Relaxed structures: P63mc AlN(10-10) on I41/amd TbVO4(110)

2 cells of AlN(10-10) on 1 of TbVO4(110), with [1-213] along [1-1-1]; the film is strained by +1.5% and +1.4% in the plane and −0.8% along its normal. The learned potential PET-MAD placed the film on the substrate, for up to three pairs of terminations. DFT then relaxed up to 6 Å on each side of the interface, with the rest of the substrate held and the rest of the film rigid, and the same atoms of each slab alone.

The interface (28 Al, 28 N, 32 O, 8 Tb and 8 V atoms), relaxed in r2SCAN+rVV10:
104
Lattice="5.9414 0 0 -2.609 5.338 0 0 0 51.2" pbc="T T F"
O 4.623 1.217 6.636
O -1.282 4.12 6.628
V -1.305 2.67 7.499
Tb 2.968 0.001 7.729
O 3.202 2.3 8.449
O 0.122 3.04 8.458
O 1.379 0.423 9.211
O 1.947 4.92 9.217
V 0 0.001 10.128
Tb 1.666 2.67 10.075
O -0.197 1.411 11.049
O 3.534 3.924 11.043
O 2.774 1.417 11.687
O 0.56 3.92 11.69
V 2.971 0 12.618
Tb -1.304 2.669 12.618
O 4.338 0.435 13.547
O -1.006 4.903 13.547
O 0.299 2.234 14.208
O 3.034 3.104 14.208
Tb 0 0 15.138
V 1.666 2.669 15.138
O 1.876 1.249 16.067
O 1.457 4.089 16.067
O 4.846 1.249 16.728
O -1.514 4.089 16.728
Tb 2.971 0 17.658
V -1.304 2.669 17.658
O 3.27 2.234 18.587
O 0.063 3.104 18.587
O 1.367 0.435 19.248
O 1.965 4.903 19.248
V 0 0 20.178
Tb 1.666 2.669 20.178
O -0.203 1.411 21.103
O 3.529 3.909 21.102
O 2.794 1.418 21.771
O 0.611 3.86 21.817
Tb 4.584 2.727 22.675
V 0.431 5.33 22.696
O 4.465 0.453 23.539
O -0.963 4.9 23.548
O 3.478 3.089 24.589
Tb 3.271 5.207 25.309
O 1.677 1.205 25.483
V 2.737 2.31 26.017
O 4.504 1.344 26.159
O 1.597 3.732 26.267
Al 0.393 3.93 27.717
N -1.303 4.827 27.701
Al 4.557 1.287 27.918
N 2.936 2.225 27.928
Al 1.572 1.134 28.629
N 0.035 2.261 28.628
Al 3.308 3.929 28.669
N 1.686 4.944 28.697
N 2.12 0.89 30.449
Al -0.493 2.578 30.442
N 3.814 3.572 30.463
Al 1.144 5.234 30.47
N 5.109 0.919 31.321
Al 2.461 2.552 31.319
N 0.844 3.576 31.329
Al -1.825 5.227 31.337
Al 4.595 1.226 33.116
N 2.972 2.24 33.123
Al 0.32 3.895 33.116
N -1.303 4.909 33.123
Al 1.625 1.226 33.998
N 0.002 2.24 33.991
Al 3.291 3.895 33.998
N 1.668 4.909 33.991
N 2.139 0.905 35.789
Al -0.514 2.561 35.782
N 3.805 3.574 35.789
Al 1.153 5.23 35.782
N 5.11 0.905 36.657
Al 2.458 2.561 36.664
N 0.835 3.574 36.657
Al -1.817 5.229 36.664
Al 4.595 1.226 38.448
Al 0.32 3.895 38.448
N 2.972 2.24 38.455
N -1.303 4.909 38.455
Al 1.625 1.226 39.33
N 0.002 2.24 39.322
Al 3.291 3.895 39.33
N 1.668 4.909 39.322
N 2.145 0.901 41.126
Al -0.501 2.553 41.121
N 3.812 3.57 41.126
Al 1.165 5.222 41.121
N 5.111 0.904 41.976
Al 2.447 2.567 41.951
N 0.836 3.573 41.976
Al -1.828 5.236 41.951
N 2.997 2.223 43.806
N -1.278 4.892 43.806
Al 4.626 1.208 43.851
Al 0.35 3.877 43.851
Al 1.521 1.29 44.401
Al 3.187 3.959 44.401
N 0.031 2.221 44.579
N 1.697 4.89 44.579

The strained slab of P63mc AlN(10-10) alone (28 Al and 28 N atoms), relaxed in r2SCAN+rVV10:
56
Lattice="5.9414 0 0 -2.609 5.338 0 0 0 30.24" pbc="T T F"
N 3.03 2.226 6.757
N -1.246 4.895 6.757
Al 4.519 1.296 6.939
Al 0.244 3.965 6.939
Al 1.683 1.212 7.483
N 0.055 2.228 7.541
Al 3.35 3.881 7.483
N 1.722 4.897 7.541
N 2.168 0.909 9.361
Al -0.495 2.572 9.383
N 3.835 3.578 9.361
Al 1.171 5.241 9.383
N 5.142 0.907 10.217
Al 2.497 2.558 10.214
N 0.867 3.576 10.216
Al -1.778 5.227 10.214
Al 4.622 1.232 12.013
N 2.999 2.245 12.02
Al 0.346 3.901 12.013
N -1.276 4.914 12.02
Al 1.652 1.231 12.895
N 0.028 2.245 12.888
Al 3.318 3.9 12.895
N 1.695 4.914 12.888
N 2.166 0.911 14.686
Al -0.487 2.566 14.679
N 3.832 3.58 14.686
Al 1.179 5.235 14.679
N 5.137 0.91 15.554
Al 2.485 2.566 15.561
N 0.862 3.579 15.554
Al -1.79 5.235 15.561
Al 4.622 1.232 17.345
Al 0.346 3.901 17.345
N 2.999 2.245 17.352
N -1.276 4.914 17.352
Al 1.652 1.231 18.227
N 0.028 2.245 18.22
Al 3.318 3.9 18.227
N 1.695 4.914 18.22
N 2.172 0.906 20.023
Al -0.474 2.558 20.018
N 3.838 3.575 20.023
Al 1.192 5.227 20.018
Al 2.474 2.573 20.848
Al -1.801 5.242 20.848
N 5.138 0.909 20.873
N 0.863 3.578 20.873
Al 4.652 1.213 22.748
N 3.024 2.228 22.703
Al 0.377 3.882 22.748
N -1.251 4.897 22.703
Al 1.547 1.296 23.298
Al 3.214 3.965 23.298
N 0.058 2.226 23.476
N 1.724 4.895 23.476
